Relaxed structures: amorphous Al0.8Mg0.2O0.85N0.37 on 4H-SiC

The learned potential PET-MAD made the insulator by melting and quenching. DFT then relaxed each cell, the stacks only partly.

A periodic stack with two interfaces, and hydrogen caps where the channel is cut (Al45C120H24Mg11N23O56Si120), relaxed in r2SCAN:
399
Lattice="9.2284 5.328 0 -9.2284 5.328 0 0 0 44.9031" pbc="T T T"
Si 0.035 0.04 0.018
Si -6.146 5.358 0.045
Si -3.076 5.326 0.059
Si -1.534 8.006 0.348
C -0.011 1.789 0.645
C -4.618 4.445 0.637
C -1.541 4.444 0.613
C 1.529 4.443 0.582
C -7.687 4.453 0.622
C 4.61 4.456 0.58
C 7.687 4.475 0.58
C -3.103 7.133 0.618
C 0.009 7.119 0.626
C 3.069 7.112 0.555
C 6.125 7.116 0.632
C 3.067 1.796 0.67
Si 0.002 1.782 2.51
Si 3.069 1.783 2.526
Si -7.685 4.442 2.504
Si -4.614 4.43 2.515
Si -1.535 4.431 2.494
Si 1.535 4.436 2.482
Si 4.607 4.447 2.489
Si 7.691 4.454 2.538
Si 0.009 7.102 2.534
Si 3.079 7.106 2.472
Si 6.14 7.109 2.498
Si -3.086 7.106 2.551
C -1.538 0.888 3.142
C 1.538 0.888 3.142
C -6.152 3.552 3.142
C -3.076 3.552 3.142
C 0 3.552 3.142
C 3.076 3.552 3.142
C 6.152 3.552 3.142
C -4.614 6.216 3.142
C -1.538 6.216 3.142
C 1.538 6.216 3.142
C 4.614 6.216 3.142
C 0 8.88 3.142
Si -1.538 0.888 5.036
Si 1.538 0.888 5.036
Si -6.152 3.552 5.036
Si -3.076 3.552 5.036
Si 0 3.552 5.036
Si 3.076 3.552 5.036
Si 6.152 3.552 5.036
Si -4.614 6.216 5.036
Si -1.538 6.216 5.036
Si 1.538 6.216 5.036
Si 4.614 6.216 5.036
Si 0 8.88 5.036
C -3.076 1.776 5.666
C 0 1.776 5.666
C 3.076 1.776 5.666
C -7.69 4.44 5.666
C -4.614 4.44 5.666
C -1.538 4.44 5.666
C 1.538 4.44 5.666
C 4.614 4.44 5.666
C 7.69 4.44 5.666
C -3.076 7.104 5.666
C 0 7.104 5.666
C 3.076 7.104 5.666
Si -3.076 1.776 7.554
Si 0 1.776 7.554
Si 3.076 1.776 7.554
Si -7.69 4.44 7.554
Si -4.614 4.44 7.554
Si -1.538 4.44 7.554
Si 1.538 4.44 7.554
Si 4.614 4.44 7.554
Si 7.69 4.44 7.554
Si -3.076 7.104 7.554
Si 0 7.104 7.554
Si 3.076 7.104 7.554
C 0 0 8.178
C -4.614 2.664 8.178
C -1.538 2.664 8.178
C 1.538 2.664 8.178
C 4.614 2.664 8.178
C -6.152 5.328 8.178
C -3.076 5.328 8.178
C 0 5.328 8.178
C 3.076 5.328 8.178
C 6.152 5.328 8.178
C -1.538 7.992 8.178
C 1.538 7.992 8.178
Si 0 0 10.071
Si -4.614 2.664 10.071
Si -1.538 2.664 10.071
Si 1.538 2.664 10.071
Si 4.614 2.664 10.071
Si -6.152 5.328 10.071
Si -3.076 5.328 10.071
Si 0 5.328 10.071
Si 3.076 5.328 10.071
Si 6.152 5.328 10.071
Si -1.538 7.992 10.071
Si 1.538 7.992 10.071
C -3.076 1.776 10.702
C 0 1.776 10.702
C 3.076 1.776 10.702
C -7.69 4.44 10.702
C -4.614 4.44 10.702
C -1.538 4.44 10.702
C 1.538 4.44 10.702
C 4.614 4.44 10.702
C 7.69 4.44 10.702
C -3.076 7.104 10.702
C 0 7.104 10.702
C 3.076 7.104 10.702
H -3.076 1.776 11.772
H 0 1.776 11.772
H 3.076 1.776 11.772
H -7.69 4.44 11.772
H -4.614 4.44 11.772
H -1.538 4.44 11.772
H 1.538 4.44 11.772
H 4.614 4.44 11.772
H 7.69 4.44 11.772
H -3.076 7.104 11.772
H 0 7.104 11.772
H 3.076 7.104 11.772
H -3.076 1.776 15.632
H 0 1.776 15.632
H 3.076 1.776 15.632
H -7.69 4.44 15.632
H -4.614 4.44 15.632
H -1.538 4.44 15.632
H 1.538 4.44 15.632
H 4.614 4.44 15.632
H 7.69 4.44 15.632
H -3.076 7.104 15.632
H 0 7.104 15.632
H 3.076 7.104 15.632
C -3.076 1.776 16.702
C 0 1.776 16.702
C 3.076 1.776 16.702
C -7.69 4.44 16.702
C -4.614 4.44 16.702
C -1.538 4.44 16.702
C 1.538 4.44 16.702
C 4.614 4.44 16.702
C 7.69 4.44 16.702
C -3.076 7.104 16.702
C 0 7.104 16.702
C 3.076 7.104 16.702
Si 0 0 17.333
Si -4.614 2.664 17.333
Si -1.538 2.664 17.333
Si 1.538 2.664 17.333
Si 4.614 2.664 17.333
Si -6.152 5.328 17.333
Si -3.076 5.328 17.333
Si 0 5.328 17.333
Si 3.076 5.328 17.333
Si 6.152 5.328 17.333
Si -1.538 7.992 17.333
Si 1.538 7.992 17.333
C 0 0 19.227
C -4.614 2.664 19.227
C -1.538 2.664 19.227
C 1.538 2.664 19.227
C 4.614 2.664 19.227
C -6.152 5.328 19.227
C -3.076 5.328 19.227
C 0 5.328 19.227
C 3.076 5.328 19.227
C 6.152 5.328 19.227
C -1.538 7.992 19.227
C 1.538 7.992 19.227
Si -3.076 1.776 19.85
Si 0 1.776 19.85
Si 3.076 1.776 19.85
Si -7.69 4.44 19.85
Si -4.614 4.44 19.85
Si -1.538 4.44 19.85
Si 1.538 4.44 19.85
Si 4.614 4.44 19.85
Si 7.69 4.44 19.85
Si -3.076 7.104 19.85
Si 0 7.104 19.85
Si 3.076 7.104 19.85
C -3.076 1.776 21.738
C 0 1.776 21.738
C 3.076 1.776 21.738
C -7.69 4.44 21.738
C -4.614 4.44 21.738
C -1.538 4.44 21.738
C 1.538 4.44 21.738
C 4.614 4.44 21.738
C 7.69 4.44 21.738
C -3.076 7.104 21.738
C 0 7.104 21.738
C 3.076 7.104 21.738
Si -1.538 0.888 22.369
Si 1.538 0.888 22.369
Si -6.152 3.552 22.369
Si -3.076 3.552 22.369
Si 0 3.552 22.369
Si 3.076 3.552 22.369
Si 6.152 3.552 22.369
Si -4.614 6.216 22.369
Si -1.538 6.216 22.369
Si 1.538 6.216 22.369
Si 4.614 6.216 22.369
Si 0 8.88 22.369
C -1.538 0.888 24.262
C 1.538 0.888 24.262
C -6.152 3.552 24.262
C -3.076 3.552 24.262
C 0 3.552 24.262
C 3.076 3.552 24.262
C 6.152 3.552 24.262
C -4.614 6.216 24.262
C -1.538 6.216 24.262
C 1.538 6.216 24.262
C 4.614 6.216 24.262
C 0 8.88 24.262
Si 0.008 1.772 24.874
Si -7.689 4.439 24.903
Si -4.615 4.441 24.929
Si -1.539 4.437 24.872
Si 1.545 4.433 24.887
Si 4.61 4.438 24.882
Si 7.694 4.445 24.901
Si -6.146 7.095 24.894
Si -3.074 7.09 24.891
Si 0.001 7.099 24.87
Si 3.077 7.095 24.925
Si 6.142 7.107 24.909
C 0.025 1.761 26.738
C -1.527 4.412 26.733
C 0.004 7.081 26.724
C 1.558 4.408 26.778
C 4.611 4.421 26.771
C 7.694 4.449 26.819
C -6.125 7.081 26.777
C -3.057 7.066 26.774
C 6.129 7.104 26.822
C 1.545 9.755 26.802
C -4.613 4.437 26.853
C 3.072 7.071 26.868
Si -1.512 2.642 27.327
Si 1.569 2.63 27.394
Si -9.203 5.34 27.418
Si -3.028 5.284 27.447
Si 0.006 5.293 27.351
Si 3.076 5.265 27.432
Si 6.125 5.32 27.388
Si -4.58 7.957 27.372
Si -1.522 7.969 27.362
Si 1.501 7.975 27.398
Si -6.157 5.325 27.479
Si 4.583 8.005 27.544
O 1.643 2.547 29.03
O -1.449 2.611 28.962
O -1.434 7.879 28.976
O 1.328 7.922 29.039
O -4.431 8.07 29.004
O 0.083 0.212 29.081
O -2.854 5.196 29.088
N 0.026 5.264 29.057
O 5.999 5.308 29.061
O -6.325 5.397 29.123
O -4.801 2.785 29.172
O 3.119 5.001 29.172
Al -0.05 6.986 29.815
Al 1.55 0.966 29.893
Al 4.731 4.307 29.878
Mg 7.585 6.184 29.937
Al -1.138 4.048 30.006
Al 1.473 4.776 30.159
Mg -2.987 7.144 30.221
Mg 2.799 7.905 30.396
Mg -4.027 4.205 30.456
O 0.377 3.626 30.978
O -1.235 6.75 31.116
O -2.28 3.463 31.224
N 1.461 6.342 31.264
O 5.354 3.62 31.364
O -4.051 5.965 31.458
O 7.695 5.247 31.607
N 1.506 0.97 31.817
O 4.521 6.111 31.944
N -5.749 3.778 32.003
Al -5.742 5.668 32.239
Al 1.217 2.882 32.36
Al 2.816 5.726 32.397
Al -0.242 7.074 32.489
O 0.608 8.685 32.495
N 2.756 3.89 32.567
Al 6.132 5.363 32.577
Al -0.072 10.357 32.577
Al -1.862 3.138 32.931
Al 4.436 3.153 32.893
Mg -4.344 2.568 33.043
Al -3.148 6.005 33.193
Al 2.211 8.697 33.288
N -2.591 1.541 33.521
O -0.147 3.262 33.51
N -3.102 4.251 33.706
N -4.942 6.743 33.658
O 5.761 4.045 33.83
N -1.507 6.891 33.831
O 2.516 6.926 33.805
O -0.657 10.134 34.263
O -6.949 4.672 34.513
Al -2.039 9.061 34.953
Al -5.64 5.815 35.142
Al -2.113 1.292 35.276
Al -0.069 3.54 35.328
Al 2.084 5.979 35.313
Al -3.139 4.132 35.506
O 1.5 4.314 35.485
Mg -8.52 5.593 35.64
Al -1.055 6.529 35.607
O -0.495 1.895 35.792
O 3.692 5.588 35.902
O 0.763 6.998 35.908
O -3.434 2.345 36.037
Mg 3.289 3.631 36.109
N -1.374 4.682 36.134
O 2.502 1.533 36.15
O 6.921 5.125 36.213
N -4.459 5.077 36.288
N -1.928 7.916 36.456
Al 4.49 6.763 36.909
Al 1.248 8.132 37.247
O 0.336 9.666 37.216
N 3.147 7.931 37.621
Al -4.92 4.082 37.736
Al 7.799 4.514 37.667
N 4.361 2.905 37.842
Al -3.138 7.523 37.752
Al -1.732 4.323 37.925
Al -6.204 6.928 37.86
O 5.17 5.962 38.394
N -3.295 3.493 38.626
O -5.76 5.402 38.64
O -1.388 0.818 38.716
O 2.713 5.163 38.667
O -2.413 5.997 38.681
O 0.829 7.203 38.685
O -0.429 3.498 38.775
O 1.647 2.017 38.868
Al 4.305 4.438 38.982
O -2.218 8.704 39.028
Al -2.921 1.735 39.213
Al 2.53 6.88 39.196
Al -0.038 1.8 39.32
Mg 1.367 4.02 39.326
Mg -0.902 7.153 39.418
Al -3.182 4.804 39.997
Al -6.171 5.415 40.325
N 4.662 4.192 40.795
Al -2.853 8.83 40.863
O -2.939 1.7 41.025
N 2.918 7.063 40.981
O -0.004 1.617 41.131
N -1.822 4.476 41.142
N -4.658 4.676 41.149
O 1.673 4.322 41.242
N -7.551 4.61 41.164
O -6.134 6.993 41.286
O -0.288 7.233 41.26
O -2.949 7.123 41.464
O -1.398 9.705 41.505
Mg 4.606 6.053 41.842
Al 0.269 8.906 41.821
Al 3.226 3.491 41.87
Al 3.023 8.687 41.954
Al -2.969 3.35 42.143
Mg -0.089 3.566 42.091
Al -1.499 6.026 42.061
Al 1.572 6.17 42.138
Al 1.473 0.915 42.207
Al 7.681 6.175 42.181
Al -4.532 6.269 42.296
N -0.013 5.461 43.139
N 1.522 8.021 43.101
N -1.618 2.533 43.177
O 1.544 2.505 43.244
O 4.423 2.598 43.244
O -4.584 2.775 43.157
O 3.073 5.245 43.179
O 6.181 5.463 43.217
O 0.067 0.12 43.266
O -6.104 5.461 43.319
O -3.143 5.452 43.331
Si -1.56 2.648 44.847
Si -4.613 2.683 44.848
Si -0.018 5.336 44.811
Si 3.062 5.323 44.843
Si 6.125 5.376 44.836
Si 1.535 8.026 44.793
Si 1.525 2.649 44.894
Si 4.555 2.691 44.885

A periodic stack with two interfaces, and hydrogen caps where the channel is cut (Al45C120H24Mg11N23O56Si120), relaxed in r2SCAN:
399
Lattice="9.2284 5.328 0 -9.2284 5.328 0 0 0 45.5751" pbc="T T T"
Si -1.577 2.681 0.005
Si -9.16 5.293 0.022
Si 3.105 5.322 0.045
Si -3.083 5.264 0.062
Si 4.605 7.97 0.137
C 0.007 1.775 0.536
C -0.005 7.089 0.549
C 1.538 4.445 0.612
C 4.647 4.409 0.604
C -6.147 7.075 0.602
C -3.064 7.077 0.578
C -1.494 9.737 0.617
C 1.572 9.737 0.64
C -4.634 4.43 0.67
C -1.529 4.423 0.66
C 3.065 7.079 0.667
C 6.162 7.09 0.688
Si -3.071 1.772 2.539
Si -0.001 1.778 2.489
Si -4.622 4.442 2.535
Si -1.533 4.437 2.523
Si 1.534 4.445 2.502
Si 4.622 4.432 2.504
Si -6.151 7.096 2.503
Si -3.069 7.104 2.493
Si -0.003 7.103 2.468
Si 3.066 7.097 2.534
Si -1.528 9.756 2.5
Si 1.546 9.758 2.516
C -1.538 0.888 3.142
C 1.538 0.888 3.142
C -6.152 3.552 3.142
C -3.076 3.552 3.142
C 0 3.552 3.142
C 3.076 3.552 3.142
C 6.152 3.552 3.142
C -4.614 6.216 3.142
C -1.538 6.216 3.142
C 1.538 6.216 3.142
C 4.614 6.216 3.142
C 0 8.88 3.142
Si -1.538 0.888 5.036
Si 1.538 0.888 5.036
Si -6.152 3.552 5.036
Si -3.076 3.552 5.036
Si 0 3.552 5.036
Si 3.076 3.552 5.036
Si 6.152 3.552 5.036
Si -4.614 6.216 5.036
Si -1.538 6.216 5.036
Si 1.538 6.216 5.036
Si 4.614 6.216 5.036
Si 0 8.88 5.036
C -3.076 1.776 5.666
C 0 1.776 5.666
C 3.076 1.776 5.666
C -7.69 4.44 5.666
C -4.614 4.44 5.666
C -1.538 4.44 5.666
C 1.538 4.44 5.666
C 4.614 4.44 5.666
C 7.69 4.44 5.666
C -3.076 7.104 5.666
C 0 7.104 5.666
C 3.076 7.104 5.666
Si -3.076 1.776 7.554
Si 0 1.776 7.554
Si 3.076 1.776 7.554
Si -7.69 4.44 7.554
Si -4.614 4.44 7.554
Si -1.538 4.44 7.554
Si 1.538 4.44 7.554
Si 4.614 4.44 7.554
Si 7.69 4.44 7.554
Si -3.076 7.104 7.554
Si 0 7.104 7.554
Si 3.076 7.104 7.554
C 0 0 8.178
C -4.614 2.664 8.178
C -1.538 2.664 8.178
C 1.538 2.664 8.178
C 4.614 2.664 8.178
C -6.152 5.328 8.178
C -3.076 5.328 8.178
C 0 5.328 8.178
C 3.076 5.328 8.178
C 6.152 5.328 8.178
C -1.538 7.992 8.178
C 1.538 7.992 8.178
Si 0 0 10.071
Si -4.614 2.664 10.071
Si -1.538 2.664 10.071
Si 1.538 2.664 10.071
Si 4.614 2.664 10.071
Si -6.152 5.328 10.071
Si -3.076 5.328 10.071
Si 0 5.328 10.071
Si 3.076 5.328 10.071
Si 6.152 5.328 10.071
Si -1.538 7.992 10.071
Si 1.538 7.992 10.071
C -3.076 1.776 10.702
C 0 1.776 10.702
C 3.076 1.776 10.702
C -7.69 4.44 10.702
C -4.614 4.44 10.702
C -1.538 4.44 10.702
C 1.538 4.44 10.702
C 4.614 4.44 10.702
C 7.69 4.44 10.702
C -3.076 7.104 10.702
C 0 7.104 10.702
C 3.076 7.104 10.702
H -3.076 1.776 11.772
H 0 1.776 11.772
H 3.076 1.776 11.772
H -7.69 4.44 11.772
H -4.614 4.44 11.772
H -1.538 4.44 11.772
H 1.538 4.44 11.772
H 4.614 4.44 11.772
H 7.69 4.44 11.772
H -3.076 7.104 11.772
H 0 7.104 11.772
H 3.076 7.104 11.772
H -3.076 1.776 15.632
H 0 1.776 15.632
H 3.076 1.776 15.632
H -7.69 4.44 15.632
H -4.614 4.44 15.632
H -1.538 4.44 15.632
H 1.538 4.44 15.632
H 4.614 4.44 15.632
H 7.69 4.44 15.632
H -3.076 7.104 15.632
H 0 7.104 15.632
H 3.076 7.104 15.632
C -3.076 1.776 16.702
C 0 1.776 16.702
C 3.076 1.776 16.702
C -7.69 4.44 16.702
C -4.614 4.44 16.702
C -1.538 4.44 16.702
C 1.538 4.44 16.702
C 4.614 4.44 16.702
C 7.69 4.44 16.702
C -3.076 7.104 16.702
C 0 7.104 16.702
C 3.076 7.104 16.702
Si 0 0 17.333
Si -4.614 2.664 17.333
Si -1.538 2.664 17.333
Si 1.538 2.664 17.333
Si 4.614 2.664 17.333
Si -6.152 5.328 17.333
Si -3.076 5.328 17.333
Si 0 5.328 17.333
Si 3.076 5.328 17.333
Si 6.152 5.328 17.333
Si -1.538 7.992 17.333
Si 1.538 7.992 17.333
C 0 0 19.227
C -4.614 2.664 19.227
C -1.538 2.664 19.227
C 1.538 2.664 19.227
C 4.614 2.664 19.227
C -6.152 5.328 19.227
C -3.076 5.328 19.227
C 0 5.328 19.227
C 3.076 5.328 19.227
C 6.152 5.328 19.227
C -1.538 7.992 19.227
C 1.538 7.992 19.227
Si -3.076 1.776 19.85
Si 0 1.776 19.85
Si 3.076 1.776 19.85
Si -7.69 4.44 19.85
Si -4.614 4.44 19.85
Si -1.538 4.44 19.85
Si 1.538 4.44 19.85
Si 4.614 4.44 19.85
Si 7.69 4.44 19.85
Si -3.076 7.104 19.85
Si 0 7.104 19.85
Si 3.076 7.104 19.85
C -3.076 1.776 21.738
C 0 1.776 21.738
C 3.076 1.776 21.738
C -7.69 4.44 21.738
C -4.614 4.44 21.738
C -1.538 4.44 21.738
C 1.538 4.44 21.738
C 4.614 4.44 21.738
C 7.69 4.44 21.738
C -3.076 7.104 21.738
C 0 7.104 21.738
C 3.076 7.104 21.738
Si -1.538 0.888 22.368
Si 1.538 0.888 22.368
Si -6.152 3.552 22.368
Si -3.076 3.552 22.368
Si 0 3.552 22.368
Si 3.076 3.552 22.368
Si 6.152 3.552 22.368
Si -4.614 6.216 22.368
Si -1.538 6.216 22.368
Si 1.538 6.216 22.368
Si 4.614 6.216 22.368
Si 0 8.88 22.368
C -1.538 0.888 24.262
C 1.538 0.888 24.262
C -6.152 3.552 24.262
C -3.076 3.552 24.262
C 0 3.552 24.262
C 3.076 3.552 24.262
C 6.152 3.552 24.262
C -4.614 6.216 24.262
C -1.538 6.216 24.262
C 1.538 6.216 24.262
C 4.614 6.216 24.262
C 0 8.88 24.262
Si 0.007 1.783 24.848
Si 7.686 4.442 24.848
Si -3.09 1.786 24.908
Si 3.076 1.777 24.905
Si -4.612 4.442 24.909
Si -1.547 4.448 24.891
Si 1.543 4.446 24.904
Si 4.606 4.44 24.903
Si -3.079 7.108 24.9
Si -0.004 7.101 24.897
Si 3.076 7.098 24.912
Si 1.545 9.76 24.87
C -3.092 1.8 26.808
C 0.016 1.794 26.768
C 3.051 1.777 26.797
C 4.606 4.444 26.795
C -4.622 4.463 26.785
C -1.553 4.465 26.767
C 1.533 4.455 26.779
C 7.679 4.474 26.767
C -3.088 7.145 26.799
C -0.03 7.128 26.779
C 3.069 7.105 26.79
C 1.533 9.747 26.814
Si 0.007 0.016 27.098
Si -1.537 2.688 27.356
Si 1.544 2.698 27.422
Si 4.573 2.679 27.428
Si -3.087 5.357 27.393
Si -0.011 5.353 27.436
Si 6.125 5.354 27.398
Si 1.518 7.94 27.42
Si -1.547 8.039 27.409
Si -4.647 2.704 27.499
Si -6.166 5.325 27.483
Si 3.072 5.331 27.47
O -1.329 2.731 28.957
O 6.153 5.277 29.023
O 4.386 2.547 29.093
O 1.469 2.816 29.09
N -0.013 5.398 29.118
O -3.14 5.547 29.068
O 1.557 7.869 29.065
O -1.589 8.229 29.053
N -6.153 5.236 29.176
N 3.103 5.28 29.203
N 4.503 8.048 29.207
Al -4.727 6.183 29.733
Al -0.076 3.708 29.986
Mg -1.494 6.493 30.022
Al 2.764 8.885 30
Al 2.722 3.708 30.149
Al 7.295 4.423 30.095
Al 4.328 6.418 30.09
Mg -2.847 2.927 30.185
Al 1.459 6.108 30.241
O 8.725 5.249 30.575
O 2.915 6.986 31.15
N 1.291 4.413 31.236
O 5.741 6.563 31.18
N -1.376 3.74 31.349
O -4.267 6.354 31.416
O 0.044 6.78 31.445
O -2.659 8.971 31.478
N 1.912 9.292 31.635
O 3.532 3.282 31.681
Al -8.509 5.416 31.828
Al -4.058 8.072 32.031
Al -0.47 5.157 32.297
O 0.771 1.82 32.422
O -4.421 3.534 32.404
Al 0.493 8.207 32.484
Al -3.806 5.166 32.679
Al 5.563 7.265 32.737
Al 3.065 8 32.711
Al -0.766 2.754 32.774
Al 1.778 3.405 32.803
O -2.153 5.806 32.828
O -0.021 10.05 33.341
Mg 7.227 4.206 33.477
O 4.159 6.655 33.541
O -2.121 1.943 33.603
N 0.061 4.13 33.771
O -0.785 7.887 33.753
N -3.655 8.177 33.828
O 1.695 7.939 33.866
O -4.556 5.606 34.207
Al -2.173 6.963 34.234
Mg 4.42 4.836 34.275
N 2.645 3 34.426
Al -5.034 7.327 34.689
Al 0.545 8.972 34.837
O 6.325 5.243 35.013
Mg 1.253 1.502 35.422
Al -2.214 1.564 35.371
Al -0.66 4.709 35.443
N -2.029 5.931 35.715
Al -3.77 5.404 35.914
O -1.621 3.276 35.98
Al 2.342 3.984 36.013
N -7.691 4.864 35.956
O 3.917 4.755 36.213
O -0.632 8.82 36.187
O -0.666 1.12 36.34
O 0.991 5.186 36.343
O -4.753 6.83 36.36
O -4.701 4.1 36.663
Al 5.599 5.04 36.712
O 1.835 2.596 37.002
Al -6.485 4.073 37.015
Al -0.026 10.262 37.022
N 6.004 6.833 37.073
O 2.867 7.586 37.237
Al -1.603 2.342 37.509
Al 1.638 6.31 37.697
Al 4.65 7.919 37.66
O 6.174 3.815 37.842
Mg -5.957 6.844 37.81
Mg -1.132 8.081 37.93
Mg 1.102 3.33 38.633
O -6.56 5.058 38.596
O -0.817 3.205 38.742
O 0.58 7.291 38.674
O 2.098 4.986 38.788
N -0.334 9.999 38.792
O 3.849 2.614 39.266
Al 5.229 3.656 39.314
N -4.567 3.098 39.4
Al -8.147 5.256 39.831
O 4.673 5.296 39.765
O -2.131 1.255 39.981
N 1.063 1.769 40.131
Al -5.663 4.377 40.147
Al 7.647 4.854 40.117
Al 5.343 6.963 40.215
Al -0.748 2.396 40.347
Al 2.962 5.111 40.327
Al 1.136 7.621 40.432
O -2.652 8.681 40.45
Al 2.82 2.103 40.673
O 2.499 6.614 41.023
N 1.893 9.347 41.02
O -5.482 5.958 41.091
N -0.242 7.157 41.403
N 2.732 3.735 41.546
O -0.963 3.577 41.619
O 8.424 4.997 41.627
Al -1.954 7.441 41.644
O -2.744 5.914 41.816
O 5.153 7.097 41.895
Mg 0.755 3.873 42.519
Al -1.794 4.707 42.848
Mg -4.496 5.984 42.836
Mg 3.294 7.007 42.824
Al 1.683 9.653 42.948
Al 7.876 4.591 43.212
Al 0.089 7.067 43.163
Al 3.267 3.632 43.254
Al 6.054 7.116 43.349
N -1.477 8.095 43.672
N -0.187 5.3 43.758
N 1.621 7.963 43.773
O -1.825 2.836 43.926
O 1.752 2.848 43.923
O -6.201 5.211 43.861
N 6.446 5.452 43.895
O -4.705 7.884 43.878
O 0.245 10.465 43.93
O -3.159 5.101 44.026
O 3.19 5.264 43.953
O 4.614 7.853 44.102
Si -1.551 7.982 45.432
Si -6.152 5.288 45.546
Si -0.03 5.297 45.491
Si 1.566 7.967 45.517
Si 1.567 2.679 45.56
Si 6.216 5.32 45.566
Si -4.595 7.946 45.566
